Relaxed structures from a DFT study of one H2 molecule on free-standing monolayer h-BN with a four-atom hole (one N and its three neighbours) whose 6 rim atoms are replaced by O

They can include metastable forms, forms that only their symmetry keeps from distorting, and reference structures, such as a clean host or a free molecule. Many lattices were held, and may come from another functional. Learned potentials proposed many of the starting structures, and made any amorphous part.

A sheet (33 B, 2 H, 29 N and 6 O atoms), relaxed in r2SCAN+rVV10:
70
Lattice="14.9898 0 0 -7.4949 12.9816 0 0 0 14" pbc="T T F"
N 7.496 0.002 5.804
B 3.712 0.671 5.79
B 6.241 0.72 5.798
B 8.751 0.719 5.795
B 11.28 0.671 5.781
N 3.686 2.127 5.788
N 11.306 2.127 5.783
N 6.232 2.161 5.788
N 8.76 2.161 5.786
O -1.201 2.253 5.783
O 1.203 2.253 5.785
B 0.001 2.92 5.797
B 2.438 2.878 5.794
B 4.96 2.863 5.789
B 7.496 2.882 5.785
B 10.032 2.863 5.787
B 12.554 2.878 5.791
N -2.49 4.325 5.808
N 2.491 4.325 5.809
N 4.988 4.315 5.791
N 7.496 4.327 5.783
N 10.003 4.315 5.791
N 0.001 4.356 5.822
B 3.744 5.044 5.804
B 6.244 5.049 5.787
B 8.747 5.049 5.787
B 11.247 5.044 5.805
B -1.25 5.062 5.824
B 1.252 5.062 5.824
N -1.25 6.498 5.838
N 1.251 6.498 5.836
N 3.75 6.489 5.812
N 6.252 6.504 5.788
N 8.74 6.504 5.789
N 11.241 6.489 5.814
B -2.499 7.211 5.829
B 0.001 7.215 5.841
B 2.501 7.211 5.826
B 4.999 7.217 5.799
B 9.993 7.217 5.802
B 7.496 7.255 5.786
N -2.492 8.649 5.832
N 2.494 8.649 5.826
N -4.993 8.662 5.803
N 0.001 8.654 5.842
N 4.995 8.662 5.796
N 7.496 8.726 5.782
B -3.735 9.367 5.816
B -1.245 9.374 5.835
B 1.247 9.374 5.832
B 3.737 9.367 5.808
B 6.222 9.432 5.781
B 8.77 9.432 5.788
O -6.144 10.814 5.78
N -3.722 10.803 5.811
N -1.241 10.815 5.826
N 1.243 10.815 5.823
N 3.723 10.803 5.801
O 6.146 10.814 5.768
B -4.965 11.521 5.791
B -2.485 11.533 5.814
B 0.001 11.54 5.819
B 2.487 11.533 5.806
B 4.967 11.521 5.778
O -4.942 12.896 5.781
O 4.944 12.896 5.767
N -2.503 12.975 5.801
N 2.505 12.975 5.794
H 7.48 12.868 7.495
H 7.482 12.969 8.233

A sheet (33 B, 2 H, 29 N and 6 O atoms), relaxed in r2SCAN+rVV10:
70
Lattice="14.9898 0 0 -7.4949 12.9816 0 0 0 14" pbc="T T F"
N 7.496 0.001 5.782
B 3.712 0.67 5.77
B 6.242 0.719 5.779
B 8.751 0.719 5.783
B 11.28 0.67 5.781
N 3.686 2.126 5.774
N 11.306 2.126 5.782
N 6.233 2.16 5.778
N 8.76 2.16 5.781
O -1.201 2.251 5.78
O 1.204 2.251 5.778
B 0.001 2.918 5.783
B 2.438 2.877 5.778
B 4.961 2.862 5.777
B 7.496 2.881 5.78
B 10.032 2.862 5.782
B 12.555 2.877 5.783
N -2.489 4.324 5.785
N 2.492 4.324 5.782
N 4.989 4.315 5.779
N 7.496 4.326 5.779
N 10.004 4.315 5.781
N 0.001 4.355 5.789
B 3.745 5.043 5.781
B 6.245 5.049 5.779
B 8.748 5.049 5.78
B 11.248 5.043 5.783
B -1.249 5.061 5.788
B 1.252 5.061 5.787
N -1.249 6.497 5.787
N 1.252 6.497 5.787
N 3.751 6.489 5.782
N 6.253 6.504 5.778
N 8.74 6.504 5.778
N 11.242 6.489 5.783
B -2.498 7.21 5.784
B 0.001 7.214 5.788
B 2.501 7.21 5.785
B 5 7.217 5.78
B 9.993 7.217 5.779
B 7.496 7.254 5.776
N -2.491 8.649 5.782
N 2.494 8.649 5.786
N -4.993 8.661 5.776
N 0.001 8.653 5.787
N 4.996 8.661 5.78
N 7.496 8.726 5.773
B -3.735 9.366 5.778
B -1.245 9.373 5.784
B 1.248 9.373 5.787
B 3.738 9.366 5.784
B 6.222 9.431 5.776
B 8.771 9.431 5.77
O -6.144 10.813 5.76
N -3.721 10.803 5.774
N -1.241 10.814 5.782
N 1.244 10.814 5.786
N 3.724 10.803 5.786
O 6.147 10.813 5.773
B -4.965 11.521 5.765
B -2.484 11.533 5.777
B 0.001 11.54 5.784
B 2.487 11.533 5.786
B 4.968 11.521 5.779
O -4.942 12.895 5.76
O 4.945 12.895 5.777
N -2.502 12.975 5.776
N 2.505 12.975 5.784
H -7.469 12.942 7.495
H -7.468 12.939 8.24

A sheet (33 B, 2 H, 29 N and 6 O atoms), relaxed in r2SCAN+rVV10:
70
Lattice="14.9898 0 0 -7.4949 12.9816 0 0 0 14" pbc="T T F"
H 7.484 12.97 5.767
H 7.487 12.973 6.512
N 7.495 0.001 8.202
B 3.711 0.67 8.222
B 6.24 0.719 8.209
B 8.749 0.719 8.209
B 11.279 0.67 8.221
N 3.685 2.126 8.223
N 11.305 2.126 8.222
N 6.231 2.16 8.218
N 8.758 2.16 8.218
O -1.202 2.252 8.226
O 1.202 2.252 8.226
B 0 2.919 8.215
B 2.436 2.877 8.218
B 4.959 2.862 8.22
B 7.495 2.881 8.219
B 10.03 2.862 8.219
B 12.553 2.877 8.217
N -2.491 4.324 8.204
N 2.49 4.324 8.206
N 4.987 4.314 8.218
N 7.495 4.326 8.222
N 10.002 4.314 8.217
N 0 4.355 8.196
B 3.743 5.043 8.208
B 6.243 5.049 8.22
B 8.746 5.049 8.219
B 11.246 5.043 8.207
B -1.251 5.061 8.193
B 1.25 5.061 8.193
N -1.251 6.497 8.181
N 1.25 6.497 8.181
N 3.749 6.488 8.2
N 6.251 6.503 8.219
N 8.738 6.503 8.219
N 11.24 6.488 8.2
B -2.5 7.21 8.187
B 0 7.214 8.176
B 2.499 7.21 8.187
B 4.998 7.216 8.21
B 9.991 7.216 8.21
B 7.495 7.254 8.222
N -2.493 8.648 8.183
N 2.492 8.648 8.184
N -4.994 8.661 8.21
N 0 8.653 8.172
N 4.994 8.661 8.211
N 7.495 8.726 8.226
B -3.737 9.366 8.197
B -1.247 9.373 8.178
B 1.246 9.373 8.178
B 3.736 9.366 8.198
B 6.22 9.431 8.223
B 8.769 9.431 8.223
O -6.145 10.813 8.233
N -3.723 10.802 8.202
N -1.242 10.814 8.184
N 1.242 10.814 8.184
N 3.722 10.802 8.202
O 6.144 10.813 8.233
B -4.966 11.52 8.221
B -2.486 11.532 8.198
B 0 11.539 8.189
B 2.485 11.532 8.197
B 4.965 11.52 8.221
O -4.943 12.895 8.232
O 4.943 12.895 8.231
N -2.504 12.974 8.209
N 2.503 12.974 8.209
